Relaxed structures: amorphous Si70Al30 oxynitride with 60% N

A learned potential made each cell by melting and quenching, and DFT then relaxed it at 0 K.

A cell of the glass, with its volume free (Al12N34O23Si28), relaxed in r2SCAN+rVV10:
97
Lattice="10.4619 0 0 0 10.4619 0 0 0 10.4619" pbc="T T T"
N 4.466 9.735 0.1
Si 2.806 10.239 0.148
N 9.653 4.337 0.172
N 8.64 1.732 0.393
O 4.112 4.306 0.378
N 0.043 7.082 0.611
O 1.732 9.1 0.574
N 6.703 3.634 0.723
Si 0.098 8.851 0.702
Si 6.788 6.86 1.012
O 7.325 8.534 1.023
Al 2.677 4.731 1.131
Al 9.471 5.752 1.294
O 2.585 0.944 1.433
Si 1.308 2.178 1.459
Al 5.324 8.983 1.582
N 7.792 5.812 1.93
N 5.379 7.19 1.863
Si 8.684 1.697 2.098
O 3.096 6.045 2.118
N 1.793 3.577 2.205
N 9.934 9.271 2.211
N 10.436 1.495 2.301
Si 6.966 4.281 2.288
Si 8.221 9.234 2.361
N 7.755 0.398 2.719
O 8.121 3.154 2.778
Si 4.537 6.109 2.838
Al 3.488 0.595 3.149
N 5.421 4.533 3.074
O 5.007 10.009 3.057
Si 0.262 0.069 3.205
N 7.384 8.471 3.631
N 1.926 10.251 3.686
O 4.285 2.006 3.833
Al 1.576 4.022 3.924
O 9.556 6.93 3.868
Al 6.647 10.14 4.046
N 1.496 5.848 4.226
Si 4.763 3.485 4.321
O 4.204 6.595 4.423
Si 8.007 7.117 4.44
O 3.281 4.195 4.738
O 7.353 5.607 4.683
N 10.149 0.028 4.811
Si 0.334 6.805 4.943
O 0.622 3.249 5.092
Si 2.925 5.825 5.108
Si 1.258 9.888 5.243
N 1.176 8.191 5.633
O 7.15 0.135 5.757
N 5.644 3.545 5.792
O 8.153 7.69 5.936
Si 7.048 4.606 5.993
Al 10.189 4.275 6.09
Al 8.968 0.183 6.153
N 8.456 3.636 6.219
O 10.195 5.98 6.217
O 2.065 0.287 6.379
N 2.559 6.041 6.8
Si 1.887 7.649 7.083
O 9.573 9.43 7.186
N 6.824 5.735 7.293
Si 7.403 7.338 7.311
Al 6.268 10.197 7.313
Al 4.841 2.81 7.37
N 6.099 8.4 7.462
N 4.645 0.699 7.612
Si 8.855 2.898 7.636
N 3.133 8.686 7.596
Si 3.062 10.377 7.605
O 9.006 1.288 7.675
N 3.082 3.344 8.017
O 10.407 3.609 7.998
Al 4.565 7.72 7.982
Si 3.036 5.07 8.213
N 0.753 7.615 8.407
O 8.525 7.463 8.503
Si 9.724 8.551 8.471
N 5.673 3.752 8.706
Si 5.923 5.404 8.705
N 4.342 6.076 8.671
O 8.029 3.367 8.875
N 6.805 0.305 9.018
N 2.44 0.518 9.095
Si 2.845 2.208 9.315
Si 5.215 0.505 9.489
Al 8.538 0.487 9.522
Si 0.471 3.878 9.587
N 1.712 5.203 9.575
Si 0.861 6.645 9.709
N 9.712 9.533 9.858
O 6.634 6.259 9.964
N 4.425 1.906 10.104
N 1.411 2.623 10.228
Si 5.274 3.366 10.29
Si 8.224 3.296 10.45

A cell of the glass, with its volume free (Al12N34O23Si28), relaxed in r2SCAN+rVV10:
97
Lattice="10.3306 0 0 0 10.3306 0 0 0 10.3306" pbc="T T T"
Al 2.069 4.674 0.139
O 3.762 5.265 0.231
O 2.554 2.814 0.479
N 7.913 4.935 0.455
O 9.507 7.188 0.513
N 4.653 7.751 0.518
N 6.86 2.158 0.66
O 6.24 9.973 0.958
Al 1.866 9.698 1.114
Si 9.624 1.106 1.27
Si 7.953 3.367 1.281
Si 4.221 6.37 1.358
Si 4.919 9.099 1.446
N 9.566 2.828 1.455
Si 8.691 6.155 1.452
O 0.804 0.607 1.572
N 3.557 10.068 1.648
Si 2.96 3.101 2.03
O 4.554 3.494 2.117
N 1.858 4.441 2.144
Al 6.738 0.987 2.202
N 8.52 0.47 2.439
N 5.505 5.922 2.417
O 2.994 6.696 2.403
O 9.802 5.461 2.554
N 7.982 7.024 2.721
Al 0.185 3.775 2.75
N 7.245 3.57 2.908
Si 5.692 4.329 2.874
O 5.368 8.516 2.957
Si 3.713 0.655 3.096
O 10.22 8.503 3.066
N 2.661 1.941 3.153
Si 6.422 7.153 3.247
Si 2.377 5.539 3.42
N 5.362 0.962 3.468
Si 9.387 9.841 3.524
Al 9.747 6.949 3.732
O 0.293 0.292 4.277
O 1.279 6.46 4.34
O 3.067 9.967 4.288
N 0.609 3.373 4.496
O 5.802 4.407 4.595
N 3.171 4.614 4.569
Si 7.316 3.564 4.686
O 8.293 9.503 4.689
Al 2.391 2.764 4.785
N 6.376 7.469 4.911
Al 4.895 8.672 4.873
O 3.652 7.491 5.092
Si 1.617 10.141 5.052
Si 5.441 1.369 5.201
N 8.5 4.495 5.454
Si 7.713 8.247 5.527
N 6.958 2.168 5.569
N 4.152 2.454 5.608
Si 4.415 4.132 5.603
Si 2.201 7.209 5.623
N 9.213 7.281 5.698
Si 10.014 3.639 5.844
N 1.349 8.665 5.884
N 5.375 10.141 5.944
O 1.756 1.183 6.012
Si 8.974 5.722 6.586
N 9.632 2.3 6.828
Si 10.26 8.539 6.823
O 4.757 4.825 6.991
N 0.102 4.923 6.966
O 2.197 6.437 7.036
N 7.461 8.737 7.137
Si 0.554 1.257 7.207
Al 7.823 2.141 7.238
Si 6.038 9.739 7.439
N 10.15 10.08 7.492
N 7.946 6.013 7.942
Si 1.433 5.311 7.972
O 5.04 8.743 8.248
Si 8.151 7.68 8.284
N 9.855 7.714 8.264
N 6.692 0.731 8.464
N 7.168 3.367 8.523
N 2.506 4.087 8.509
N 1.374 1.239 8.736
Al 4.355 4.551 8.674
Al 2.738 2.371 9.111
O 4.636 2.684 9.15
Si 7.303 4.945 9.109
O 5.774 5.707 9.208
Si 0.309 10.237 9.199
Al 5.561 7.519 9.34
Si 6.24 2.21 9.376
N 1.125 5.942 9.554
O 7.305 8.193 9.618
Si 0.362 7.42 9.745
N 1.177 8.913 9.977
Al 7.509 10.08 9.957
N 9.226 0.352 10.085

A cell of the glass, with its volume free (Al13N37O24Si30), relaxed in r2SCAN+rVV10:
104
Lattice="10.5771 0 0 0 10.5771 0 0 0 10.5771" pbc="T T T"
Al 8.552 2.002 0.125
Si 7.274 5.003 0.131
Si 10.055 6.212 0.114
O 4.112 6.634 0.109
O 5.697 0.414 0.251
N 0.799 0.02 0.433
O 10.249 4.675 0.441
N 2.289 8.578 0.722
Si 1.138 1.624 0.79
Si 5.05 4.332 0.894
Al 8.075 9.889 0.979
O 7.035 8.344 1.125
O 5.369 2.763 1.248
O 3.473 4.475 1.212
N 10.126 2.203 1.304
Si 3.315 7.345 1.294
O 10.528 7.021 1.511
Al 0.653 9.079 1.535
N 7.647 1.063 1.611
Si 5.885 1.29 1.588
N 6.414 5.096 1.72
Si 10.114 3.837 1.837
N 2.304 2.132 1.969
O 9.458 9.445 1.967
Si 2.513 3.829 2.389
N 2.352 6.655 2.517
O 4.63 7.402 2.501
N 0.927 4.468 2.615
Al 6.401 7.589 2.701
Si 0.789 6.195 2.794
N 4.82 0.79 2.911
Al 8.915 1.818 2.875
N 8.706 3.758 2.853
Si 7.349 4.749 3.18
Si 3.389 1.776 3.262
O 0.953 9.441 3.327
O 7.695 6.401 3.422
N 3.554 3.458 3.737
Al 9.799 9.765 3.685
Al 3.371 7.219 3.869
N 6.269 8.811 4.07
N 9.751 0.904 4.214
N 0.037 6.628 4.246
O 3.289 8.909 4.195
Si 5.492 10.36 4.163
Si 2.11 9.911 4.377
N 2.541 0.957 4.49
N 6.993 0.557 4.554
N 6.565 4.141 4.679
Al 8.823 6.956 4.788
N 8.935 8.757 4.845
Si 7.51 9.558 5.11
Al 4.646 3.845 5.161
Al 6.802 2.16 5.411
N 2.728 6.356 5.358
Si 1.014 6.4 5.635
O 4.729 10.267 5.644
Si 9.681 1.239 5.877
O 1.407 10.097 5.939
Si 1.874 1.296 6.024
N 5.095 2.314 6.008
N 0.492 2.227 6.228
O 0.371 5.022 6.239
N 7.707 6.364 6.219
N 8.344 2.122 6.347
Si 6.791 4.951 6.3
Al 3.842 6.548 6.746
N 5.045 5.099 6.835
N 0.664 7.603 6.878
N 7.169 9.452 6.95
Si 5.359 9.616 6.986
Si 0.421 3.703 7.141
Al 6.815 7.569 7.242
N 4.952 7.959 7.18
Si 0.522 9.321 7.185
N 9.772 10.404 7.17
N 2.74 1.466 7.419
Si 4.449 1.687 7.394
N 7.019 3.889 7.696
Si 8.316 2.766 7.91
O 1.806 3.925 7.971
N 5.155 0.297 8.108
O 9.715 3.615 8.131
O 2.94 6.75 8.325
Si 8.379 10.35 8.267
Si 5.446 4.135 8.375
Si 1.427 7.413 8.437
N 1.455 9.128 8.648
Si 2.564 2.678 8.697
N 4.292 2.907 8.666
N 8.241 1.376 8.969
O 6.508 7.303 9.019
Al 4.593 7.378 9.172
O 0.454 6.665 9.497
N 8.292 9.322 9.709
Si 4.708 10.477 9.687
O 4.696 8.923 9.843
N 5.723 4.805 9.924
O 3.19 0.369 9.961
O 1.621 2.422 9.988
Si 2.018 9.81 10.141
Si 7.555 7.844 10.151
N 8.368 6.361 10.443
O 8.008 3.61 10.496

A cell of the glass, with its volume free (Al12N34O23Si28), relaxed in r2SCAN+rVV10:
97
Lattice="10.3757 0 0 0 10.3757 0 0 0 10.3757" pbc="T T T"
Al 6.666 9.913 0.226
Si 8.759 2.045 0.33
N 2.407 1.89 0.371
N 9.974 7.053 0.6
O 1.396 4.738 0.777
O 10.236 1.736 0.921
N 5.229 6.157 0.886
N 3.715 9.897 0.853
Si 2.222 9.008 1.127
Si 8.519 7.692 1.288
O 7.924 2.879 1.431
Si 6.297 3.135 1.401
Si 0.716 6.079 1.384
Si 1.31 1.42 1.67
O 5.356 1.866 1.746
N 2.145 7.328 1.725
O 6.135 9.895 1.977
Si 4.704 0.397 2.07
Si 6.324 5.814 2.172
N 7.881 6.341 2.161
N 1.394 10.085 2.167
Al 3.913 6.695 2.28
N 8.807 8.899 2.49
O 6.129 4.241 2.558
N 0.227 5.954 3.023
O 1.265 2.284 3.056
Al 10.364 9.458 3.242
O 4.028 8.376 3.315
Al 7.346 9.675 3.313
O 5.495 6.536 3.396
N 3.837 0.607 3.457
Si 1.568 6.836 3.463
Al 8.89 6.021 3.657
O 3.489 3.256 3.781
N 2.966 5.979 3.787
Al 2.746 9.611 3.894
O 7.925 0.727 4.098
N 1.176 8.307 4.247
Si 1.993 2.901 4.403
Si 5.18 7.821 4.414
O 0.071 0.314 4.491
Si 4.118 1.894 4.502
O 8.552 4.402 4.516
N 6.472 8.818 4.717
O 5.62 1.83 5.001
Si 9.036 0.524 5.235
O 0.912 3.821 5.164
N 8.14 6.725 5.331
Si 3.262 6.003 5.425
Al 9.664 3.483 5.583
N 2.804 1.95 5.709
N 2.973 9.366 5.679
Si 7.75 5.173 5.81
N 4.607 7.041 5.831
Si 1.673 8.193 5.906
Si 7.522 8.226 5.952
O 3.651 4.631 6.178
N 8.783 9.432 6.179
N 9.102 1.907 6.259
N 6.376 4.377 6.278
N 1.869 6.527 6.301
Al 6.273 2.524 6.382
O 8.83 4.48 6.915
Si 4.948 4.557 7.164
Si 3.054 9.883 7.231
Si 3.08 2.408 7.374
N 1.16 8.97 7.429
Si 4.972 7.383 7.496
N 6.624 7.941 7.51
N 4.785 2.877 7.613
Si 9.754 9.248 7.604
Al 1.52 5.252 7.727
O 7.021 1.589 7.751
Si 8.71 1.635 7.898
N 3.74 8.509 8.14
N 3.077 0.843 8.244
N 2.162 3.574 8.201
N 9.246 7.818 8.295
O 9.542 0.309 8.378
N 4.898 5.816 8.354
Si 8.811 4.535 8.642
Si 2.169 8.183 8.696
N 10.37 5.046 8.766
Si 7.667 7.456 8.853
Al 5.843 2.234 9.016
O 1.777 6.672 8.998
N 8.828 2.848 9.132
N 7.543 5.681 9.179
Al 10.312 6.745 9.275
O 5.233 0.739 9.757
Si 5.829 5.353 9.818
Si 3.491 0.743 9.981
Al 1.691 3.491 9.958
O 1.659 9.049 9.968
N 5.883 3.649 10.177
O 7.815 0.787 10.359
N 7.414 8.256 10.36

A cell of the glass, with its volume free (Al12N34O23Si28), relaxed in r2SCAN+rVV10:
97
Lattice="10.269 0 0 0 10.269 0 0 0 10.269" pbc="T T T"
N 9.247 0.38 0.196
O 4.284 8.207 0.232
Si 3.683 4.253 0.303
O 1.968 4.066 0.389
O 7.23 8.798 0.391
O 6.63 6.221 0.54
Si 9.833 6.843 0.566
Si 8.299 1.701 0.801
N 1.152 6.721 1.149
O 1.55 0.777 1.19
N 4.76 0.475 1.363
O 9.261 2.943 1.431
Si 7.056 7.509 1.41
Si 4.584 8.961 1.66
Al 1.779 5.114 1.812
N 3.651 4.86 1.892
N 8.71 7.195 1.913
N 7.42 1.148 2.13
Si 1.842 7.69 2.427
N 3.106 8.89 2.539
Si 5.742 1.291 2.551
N 5.807 7.985 2.587
Si 1.304 0.15 2.676
N 5.642 3.012 2.751
N 0.609 8.855 2.85
O 10.164 1.158 2.989
Si 9.888 2.913 2.954
N 0.896 3.963 3.062
Si 4.434 4.13 3.138
Si 9.321 8.2 3.239
Si 8.518 0.857 3.401
N 2.03 6.399 3.611
N 8.332 9.5 3.68
N 5.406 0.306 3.949
Al 6.926 3.688 3.948
N 8.587 2.533 4.129
Al 3.721 9.812 4.121
N 2.082 0.572 4.214
Si 1.908 4.672 4.249
N 5.141 5.238 4.346
Al 5.359 7.073 4.303
N 3.292 3.528 4.475
Al 6.725 9.327 4.512
N 9.627 7.213 4.592
O 7.984 4.843 4.87
Si 0.957 6.879 4.981
O 4.135 8.318 5.141
Si 2.504 1.879 5.378
Al 8.221 6.464 5.439
N 6.762 7.661 5.439
N 6.205 3.088 5.523
Si 4.776 4.021 5.607
N 1.181 5.325 5.594
Al 0.89 9.841 5.624
O 3.947 1.391 5.911
N 1.592 8.176 5.88
O 6.961 0.129 5.977
O 9.569 0.077 5.957
O 1.286 2.825 5.972
Al 8.31 3.304 5.978
Al 5.705 1.411 6.06
Si 3.159 7.964 6.486
O 1.851 0.558 6.7
Si 0.831 4.224 6.78
O 3.532 6.445 6.864
Si 8.333 0.394 6.963
N 4.034 3.947 7.151
N 9.483 4.273 7.171
N 8.27 2.025 7.338
O 8.31 6.621 7.339
Al 7.144 8.017 7.293
N 5.725 1.941 7.863
N 3.471 8.922 7.865
Si 3.244 5.248 7.952
Si 2.473 0.066 8.117
N 1.666 4.705 8.144
N 8.042 9.429 8.096
Si 8.61 5.228 8.228
Si 4.292 2.648 8.277
Si 7.109 2.716 8.407
O 5.812 7.508 8.413
N 7.093 4.513 8.492
N 3.279 1.328 8.845
Si 4.748 8.663 9.01
O 1.203 9.987 9.079
Al 5.889 5.738 9.326
O 5.388 10.112 9.263
O 0.428 2.3 9.426
N 4.065 5.465 9.413
Al 0.692 3.993 9.478
O 9.594 5.414 9.724
Si 8.502 9.271 9.723
O 9.549 8 9.753
Si 4.589 1.109 10.031
O 7.341 2.288 9.963
N 4.596 2.927 10.031
Si 0.591 0.849 10.085

A cell of the glass, with its volume free (Al13N37O24Si30), relaxed in r2SCAN+rVV10:
104
Lattice="10.6151 0 0 0 10.6151 0 0 0 10.6151" pbc="T T T"
O 4.737 1.548 0.118
Al 3.501 3.319 0.087
N 2.559 4.876 0.071
N 10.079 5.146 0.146
O 3.84 9.747 0.39
Al 6.239 6.555 0.505
O 0.334 0.666 0.555
Si 1.11 5.646 0.689
Si 0.737 2.367 0.877
O 10.533 8.686 0.972
N 2.365 2.32 1.12
N 7.991 7.182 1.141
Si 4.685 0.233 1.247
O 8.584 10.372 1.202
N 6.132 10.042 1.429
Si 10.165 10.126 1.505
O 4.379 3.555 1.96
O 10.594 2.956 2.155
N 1.247 5.733 2.389
Al 7.355 0.248 2.459
N 6.093 6.023 2.455
Si 3.228 2.283 2.576
Si 7.828 6.4 2.624
N 3.894 0.714 2.672
O 6.63 1.802 2.683
O 2.749 8.232 2.842
O 8.533 4.993 2.895
Si 4.943 4.745 3.001
N 10.325 10.169 3.124
Al 0.901 4.09 3.178
Si 2.382 6.705 3.269
N 3.85 5.894 3.622
Al 3.48 9.689 3.567
N 2.388 3.117 3.829
Al 5.237 7.123 3.848
O 8.228 7.49 3.802
Al 9.153 8.929 4.03
Si 6.458 2.274 4.212
N 5.126 8.911 4.181
N 5.584 3.751 4.337
Al 8.854 4.113 4.312
N 7.901 10.291 4.343
Si 0.6 10.46 4.507
O 2.165 10.347 4.55
N 8.107 2.524 4.68
O 10.574 4.272 4.651
O 1.66 6.851 4.759
Si 6.221 9.899 4.978
N 5.799 0.999 5.238
O 10.586 8.978 5.212
Si 8.722 1.106 5.303
O 6.084 6.093 5.286
N 10.45 1.033 5.484
Si 2.614 3.282 5.477
O 8.631 5.154 5.766
Si 5.368 4.566 5.856
Si 0.993 7.809 5.86
O 2.775 1.794 6.168
N 3.769 4.297 6.268
Al 10.545 4.998 6.322
Si 7.332 5.88 6.41
N 10.574 6.835 6.674
N 6.412 9.621 6.698
N 1.375 3.773 6.776
N 2.216 8.541 6.792
Si 6.245 0.695 6.874
O 7.919 1.137 6.867
Al 0.916 1.699 6.876
N 6.44 4.628 7.22
O 5.105 7.418 7.232
N 7.812 7.205 7.332
Si 3.514 7.608 7.557
Si 2.804 4.496 7.698
Al 3.515 1.743 7.803
Si 6.438 8.285 7.774
Si 9.46 6.833 7.911
N 5.249 1.374 8.023
O 10.146 1.083 8.133
O 9.949 5.117 8.136
N 3.015 6.085 8.24
Si 2.124 9.597 8.224
N 2.034 0.767 8.276
Al 8.51 1.595 8.524
O 3.287 3.269 8.754
N 3.531 8.818 8.752
N 8.427 3.341 8.906
Si 7.012 4.296 8.879
N 0.731 9.589 9.208
Si 0.619 0.778 9.369
N 9.527 7.503 9.449
N 6.262 8.737 9.441
Si 9.896 3.99 9.472
Si 5.911 1.737 9.572
N 7.332 0.854 9.655
O 5.86 3.397 9.662
N 7.307 5.645 9.849
N 0.36 2.666 9.856
Si 3.038 6.34 10.003
Si 0.347 8.211 10.101
Si 4.597 8.642 10.054
N 1.552 7.099 10.424
Si 8.757 6.326 10.524
N 4.51 7.011 10.574
Al 7.203 9.89 10.582
